Relaxed structures: Al0.25Ga0.75N/In0.1875Ga0.8125N on ZnO(0001)

Each layer is strained to the substrate's lattice, and an alloy is one quasirandom cell.

A superlattice of the two layers (Al6Ga36In6N48), relaxed in r2SCAN:
96
Lattice="6.456 0 0 -3.228 5.5911 0 0 0 31.174" pbc="T T T"
N -0.001 3.699 0.633
N 1.576 0.936 0.673
N 4.879 0.936 0.669
N 3.228 3.735 0.78
Al -0.002 1.868 1.248
Ga 3.229 1.847 1.273
Ga -1.597 4.66 1.308
Ga 1.597 4.661 1.304
N -0.003 1.911 3.16
N 3.23 1.857 3.213
N 1.57 4.642 3.246
N -1.573 4.639 3.254
Ga 1.607 0.94 3.808
Ga 4.847 0.936 3.818
Al 0.002 3.72 3.818
Ga 3.224 3.724 3.82
N 0.037 3.742 5.704
N 4.809 0.914 5.77
N 1.646 0.956 5.751
N 3.191 3.705 5.776
Ga -0.001 1.868 6.332
Al 3.229 1.863 6.334
Ga -1.608 4.658 6.323
Al 1.609 4.658 6.323
N 3.228 1.859 8.223
N 1.609 4.662 8.213
N -0.001 1.865 8.266
N -1.61 4.662 8.267
Ga 3.221 3.725 8.843
Ga 1.616 0.937 8.871
Ga 4.839 0.93 8.863
Ga 0.006 3.729 8.864
N 1.579 0.955 10.826
N 4.877 0.952 10.821
N 0.002 3.688 10.807
N 3.225 3.728 10.786
Al -0.001 1.873 11.407
Ga 3.228 1.871 11.411
Ga -1.613 4.653 11.397
Ga 1.612 4.654 11.402
N -0.001 1.918 13.304
N -1.581 4.63 13.34
N 1.581 4.631 13.343
N 3.228 1.879 13.358
Ga 1.601 0.921 13.909
Ga 4.854 0.922 13.911
Al -0.001 3.737 13.933
Ga 3.228 3.752 13.968
N 1.597 0.826 15.819
N 4.859 0.827 15.821
N 0 3.823 15.826
N 3.228 3.839 15.929
Ga -1.588 4.673 16.545
Ga 1.588 4.673 16.545
In 3.228 1.843 16.592
In 0 1.874 16.634
N -1.51 4.722 18.521
N 1.511 4.722 18.521
N 3.228 1.754 18.714
N 0 1.862 18.776
Ga 1.625 0.908 19.32
Ga 4.831 0.908 19.32
Ga 0 3.759 19.271
In 3.228 3.763 19.275
N 0 3.738 21.243
N 1.616 0.914 21.283
N 4.841 0.914 21.283
N 3.228 3.726 21.399
Ga 3.228 1.849 21.923
Ga 0 1.868 21.875
Ga -1.602 4.652 21.927
Ga 1.602 4.652 21.927
N 0 1.874 23.842
N 3.228 1.866 23.882
N -1.607 4.648 23.863
N 1.608 4.648 23.863
Ga 1.607 0.918 24.453
Ga 4.849 0.918 24.453
Ga 0 3.735 24.492
Ga 3.228 3.742 24.493
N 1.602 0.825 26.366
N 4.855 0.825 26.366
N 0 3.822 26.437
N 3.228 3.835 26.466
In 3.228 1.843 27.148
Ga -1.597 4.676 27.105
Ga 1.597 4.675 27.105
In 0.001 1.86 27.186
N -1.512 4.727 29.083
N 1.513 4.726 29.082
N 3.228 1.755 29.276
N 0.001 1.864 29.325
Ga 0 3.759 29.828
In 3.228 3.767 29.833
Ga 1.62 0.911 29.882
Ga 4.837 0.911 29.88

A superlattice of the two layers (Al7Ga37In4N48), relaxed in r2SCAN:
96
Lattice="6.456 0 0 -3.228 5.5911 0 0 0 31.174" pbc="T T T"
N -0.003 1.905 0.64
N 3.23 1.853 0.64
N -1.573 4.635 0.679
N 1.569 4.638 0.67
Ga 1.612 0.932 1.256
Ga 4.842 0.929 1.266
Al 0.002 3.722 1.265
Ga 3.223 3.72 1.256
N 4.807 0.908 3.228
N 1.649 0.95 3.208
N 0.037 3.741 3.159
N 3.192 3.701 3.225
Ga 0 1.865 3.794
Al 3.229 1.86 3.799
Ga -1.609 4.653 3.79
Al 1.61 4.653 3.788
N 0 1.862 5.741
N 3.228 1.857 5.698
N -1.61 4.656 5.744
N 1.609 4.655 5.689
Ga 4.84 0.924 6.343
Ga 3.222 3.722 6.332
Ga 1.616 0.932 6.356
Ga 0.006 3.725 6.355
N 1.578 0.949 8.319
N 4.877 0.946 8.309
N 0.002 3.685 8.312
N 3.225 3.726 8.287
Al -0.002 1.863 8.907
Ga 3.23 1.862 8.905
Ga -1.614 4.653 8.914
Ga 1.613 4.656 8.915
N -0.004 1.903 10.81
N 3.23 1.866 10.853
N -1.584 4.634 10.878
N 1.581 4.637 10.873
Ga 1.605 0.937 11.449
Al 0.001 3.716 11.449
Ga 4.849 0.934 11.458
Ga 3.224 3.725 11.488
N 0.036 3.734 13.344
N 4.815 0.916 13.415
N 1.64 0.958 13.398
N 3.192 3.704 13.459
Al 3.23 1.842 13.989
Ga -0.001 1.868 14.011
Ga -1.589 4.667 13.985
Al 1.591 4.666 13.979
N 3.227 1.749 15.87
N -1.517 4.713 15.923
N 1.511 4.714 15.862
N -0.001 1.864 15.983
Ga 1.629 0.93 16.591
Ga 4.825 0.922 16.581
Ga 0.006 3.74 16.59
In 3.216 3.722 16.589
N 1.621 0.935 18.571
N 4.837 0.931 18.566
N 0.005 3.733 18.562
N 3.228 3.728 18.715
Ga 0 1.869 19.193
Ga 3.23 1.856 19.248
Ga -1.599 4.665 19.227
Ga 1.602 4.665 19.234
N 0.001 1.877 21.169
N 3.23 1.87 21.212
N -1.605 4.659 21.179
N 1.608 4.659 21.183
Ga 1.608 0.924 21.791
Ga 4.851 0.924 21.794
Ga 0.001 3.742 21.818
Ga 3.23 3.752 21.819
N 1.602 0.833 23.713
N 4.857 0.833 23.716
N 0.001 3.826 23.777
N 3.229 3.841 23.804
In 3.229 1.853 24.506
Ga -1.597 4.68 24.454
Ga 1.599 4.68 24.454
In 0.002 1.867 24.55
N -1.515 4.727 26.445
N 1.516 4.727 26.444
N 3.228 1.762 26.64
N 0.001 1.866 26.702
Ga 0 3.765 27.2
In 3.229 3.771 27.224
Ga 1.624 0.911 27.255
Ga 4.832 0.911 27.252
N 1.613 0.915 29.228
N 4.843 0.915 29.223
N -0.001 3.741 29.187
N 3.228 3.734 29.359
Ga -0.002 1.869 29.831
Ga 3.229 1.847 29.863
Ga -1.598 4.659 29.895
Ga 1.597 4.66 29.89
